Relaxed structures: P63/mmc Mg(0001) on P-31m Ta2N(0001)

3 cells of Mg(0001) on 1 of Ta2N(0001), with [1-100] along [11-20]; the film is strained by −3.0% and −3.0% in the plane and +1.5% along its normal. The learned potential PET-MAD placed the film on the substrate, for up to three pairs of terminations. DFT then relaxed up to 6 Å on each side of the interface, with the rest of the substrate held and the rest of the film rigid, and the same atoms of each slab alone.

The interface (15 Mg, 9 N and 18 Ta atoms), relaxed in r2SCAN+rVV10:
42
Lattice="5.2791 0 0 -2.6396 4.5719 0 0 0 40.32" pbc="T T F"
N 2.641 1.526 7.095
N 0.004 3.047 7.092
Ta 1.799 0.001 8.041
Ta -0.899 1.562 8.042
Ta 1.743 3.018 8.04
N 0.003 0.003 9.273
Ta 0.882 1.527 10.459
Ta 3.521 3.045 10.455
Ta 0.879 4.571 10.456
N 2.64 1.526 11.696
N 0 3.049 11.696
Ta 1.76 0 12.949
Ta -0.88 1.524 12.949
Ta 1.76 3.048 12.949
N 0 0 14.162
Ta 3.519 0 15.366
Ta 0.878 1.521 15.368
Ta -1.76 3.048 15.367
N 2.641 1.523 16.613
N -0.002 3.049 16.613
Ta 1.764 3.055 17.846
Ta 1.746 0 17.851
Ta 4.405 1.513 17.85
N 0.001 0.003 19.087
Ta 0.917 1.592 20.273
Ta 3.541 2.99 20.253
Ta 0.817 4.564 20.253
Mg 1.759 0.029 22.735
Mg -0.858 1.54 22.735
Mg 1.783 3.092 22.739
Mg 3.523 0.017 25.331
Mg 0.889 1.545 25.335
Mg -1.752 3.062 25.332
Mg 1.771 0.025 27.938
Mg -0.868 1.55 27.938
Mg 1.771 3.073 27.938
Mg 3.528 0.028 30.566
Mg 0.889 1.552 30.566
Mg -1.751 3.076 30.566
Mg 1.772 0.026 33.218
Mg -0.867 1.55 33.218
Mg 1.772 3.074 33.218

The slab of P-31m Ta2N(0001) alone (9 N and 18 Ta atoms), relaxed in r2SCAN+rVV10:
27
Lattice="5.2791 0 0 -2.6396 4.5719 0 0 0 26.88" pbc="T T F"
N 2.641 1.526 6.88
N 0.004 3.047 6.877
Ta 1.799 0.001 7.825
Ta -0.899 1.562 7.826
Ta 1.743 3.018 7.824
N 0.003 0.003 9.057
Ta 0.882 1.527 10.244
Ta 3.521 3.045 10.24
Ta 0.879 4.571 10.241
N 2.64 1.526 11.481
N 0 3.049 11.48
Ta 1.76 0 12.734
Ta -0.88 1.524 12.734
Ta 1.76 3.048 12.734
N 0 0 13.947
Ta 0.885 1.533 15.145
Ta 3.524 0.007 15.16
Ta -1.757 3.056 15.16
N 2.639 1.528 16.404
N 0.004 3.05 16.404
Ta 1.748 0.007 17.641
Ta -0.868 1.518 17.641
Ta 1.769 3.064 17.639
N 2.638 4.569 18.882
Ta 0.902 1.567 20.03
Ta 3.555 2.957 19.994
Ta 0.781 4.558 19.992

The strained slab of P63/mmc Mg(0001) alone (15 Mg atoms), relaxed in r2SCAN+rVV10:
15
Lattice="5.2791 0 0 -2.6396 4.5719 0 0 0 24" pbc="T T F"
Mg 1.759 0.008 6.726
Mg -0.882 1.532 6.724
Mg 1.758 3.056 6.726
Mg 3.518 0.008 9.378
Mg 0.878 1.532 9.374
Mg -1.761 3.056 9.374
Mg 1.756 0.007 11.996
Mg -0.884 1.531 11.996
Mg 1.756 3.055 11.996
Mg 3.513 0.01 14.624
Mg 0.873 1.534 14.624
Mg 3.513 3.058 14.624
Mg 1.757 0.008 17.276
Mg -0.883 1.532 17.276
Mg 1.757 3.056 17.276

The interface (15 Mg, 9 N and 18 Ta atoms), relaxed in r2SCAN+rVV10:
42
Lattice="5.2791 0 0 -2.6396 4.5719 0 0 0 40.32" pbc="T T F"
N 2.642 1.527 7.104
Ta 1.798 0.024 8.069
Ta 4.363 1.557 8.074
Ta 1.758 3.008 8.065
N 0.003 0.004 9.277
Ta 3.515 0 10.452
Ta 0.887 1.527 10.458
Ta 3.519 3.042 10.451
N 2.642 1.526 11.702
N -0.001 3.049 11.698
Ta 1.76 0 12.948
Ta -0.88 1.524 12.948
Ta 1.76 3.048 12.948
N 0 0 14.161
Ta 3.519 0 15.374
Ta 0.88 1.524 15.374
Ta -1.76 3.048 15.374
N 2.64 1.523 16.621
N 0.001 3.048 16.628
Ta 1.764 0 17.87
Ta -0.875 1.524 17.867
Ta 1.763 3.047 17.868
N 0.001 0 19.064
Ta 0.872 1.552 20.285
Ta -1.725 3.028 20.273
Ta 0.85 4.556 20.273
N -0.011 3.049 21.496
Mg -0.865 1.533 22.777
Mg 1.741 3.07 22.776
Mg -0.879 4.565 22.776
Mg 3.516 0.003 25.383
Mg 0.881 1.529 25.386
Mg -1.76 3.049 25.383
Mg 1.759 0.004 27.991
Mg -0.881 1.527 27.991
Mg 1.759 3.051 27.991
Mg 3.516 0.006 30.619
Mg 0.876 1.53 30.619
Mg -1.764 3.054 30.619
Mg 1.76 0.004 33.271
Mg -0.88 1.528 33.271
Mg 1.76 3.052 33.271

The slab of P-31m Ta2N(0001) alone (9 N and 18 Ta atoms), relaxed in r2SCAN+rVV10:
27
Lattice="5.2791 0 0 -2.6396 4.5719 0 0 0 28" pbc="T T F"
N 2.642 1.527 6.948
Ta 1.798 0.024 7.913
Ta 4.363 1.557 7.918
Ta 1.758 3.008 7.909
N 0.003 0.004 9.121
Ta 3.515 0 10.296
Ta 0.887 1.527 10.302
Ta 3.519 3.042 10.295
N 2.642 1.526 11.546
N -0.001 3.049 11.542
Ta 1.76 0 12.793
Ta -0.88 1.524 12.793
Ta 1.76 3.048 12.793
N 0 0 14.005
Ta 3.519 0 15.218
Ta 0.88 1.524 15.218
Ta -1.76 3.048 15.218
N 2.64 1.522 16.463
N -0.001 3.047 16.473
Ta -0.875 1.527 17.72
Ta 1.756 3.047 17.718
Ta -0.875 4.566 17.721
N 2.64 4.571 18.879
Ta 0.88 1.571 20.097
Ta -1.721 3.026 20.096
Ta 0.837 4.541 20.093
N -0.009 3.041 21.079

The interface (15 Mg, 9 N and 18 Ta atoms), relaxed in r2SCAN+rVV10:
42
Lattice="5.2791 0 0 -2.6396 4.5719 0 0 0 38.4" pbc="T T F"
Ta 1.82 0.002 6.645
Ta -0.909 1.582 6.647
Ta 1.73 3.003 6.644
N 0.001 0.003 7.795
Ta 0.879 1.52 8.998
Ta -1.76 3.051 8.997
Ta 0.886 4.571 8.998
N 2.641 1.526 10.236
N 0.001 3.049 10.236
Ta 1.76 0 11.482
Ta -0.88 1.524 11.482
Ta 1.76 3.048 11.482
N 0 0 12.695
Ta 3.519 0 13.908
Ta 0.88 1.524 13.908
Ta -1.76 3.048 13.908
N 2.64 1.522 15.164
N -0.001 3.048 15.164
Ta 1.774 0.002 16.418
Ta -0.886 1.537 16.418
Ta 1.755 3.039 16.416
N 0.002 0.003 17.594
Ta 3.497 0.001 18.81
Ta 0.895 1.55 18.811
Ta -1.747 3.029 18.81
N 2.643 1.524 20.029
N -0.002 3.05 20.029
Mg 1.786 0.002 21.324
Mg -0.891 1.547 21.324
Mg 1.748 3.027 21.328
Mg 0.877 1.517 23.916
Mg 3.514 3.043 23.909
Mg 0.879 4.564 23.909
Mg 4.398 1.52 26.493
Mg 1.758 3.044 26.493
Mg -0.881 4.567 26.493
Mg 0.876 1.522 29.122
Mg 3.515 3.046 29.122
Mg 0.875 4.57 29.122
Mg 4.399 1.52 31.774
Mg 1.759 3.044 31.774
Mg -0.88 4.568 31.774

The slab of P-31m Ta2N(0001) alone (9 N and 18 Ta atoms), relaxed in r2SCAN+rVV10:
27
Lattice="5.2791 0 0 -2.6396 4.5719 0 0 0 26.88" pbc="T T F"
Ta 1.82 0.002 6.883
Ta -0.909 1.582 6.885
Ta 1.73 3.003 6.882
N 0.001 0.003 8.032
Ta 0.879 1.52 9.236
Ta -1.76 3.051 9.235
Ta 0.886 4.571 9.236
N 2.641 1.526 10.474
N 0.001 3.049 10.474
Ta 1.76 0 11.72
Ta -0.88 1.524 11.72
Ta 1.76 3.048 11.72
N 0 0 12.933
Ta 3.519 0 14.145
Ta 0.88 1.524 14.145
Ta -1.76 3.048 14.145
N 2.641 1.525 15.4
N 0.001 3.05 15.4
Ta 1.774 0.005 16.661
Ta -0.883 1.539 16.662
Ta 1.758 3.045 16.66
N 0.002 0.003 17.834
Ta 3.477 0.005 19.091
Ta 0.903 1.564 19.091
Ta -1.734 3.014 19.091
N 2.641 1.529 20.014
N 0.004 3.051 20.015
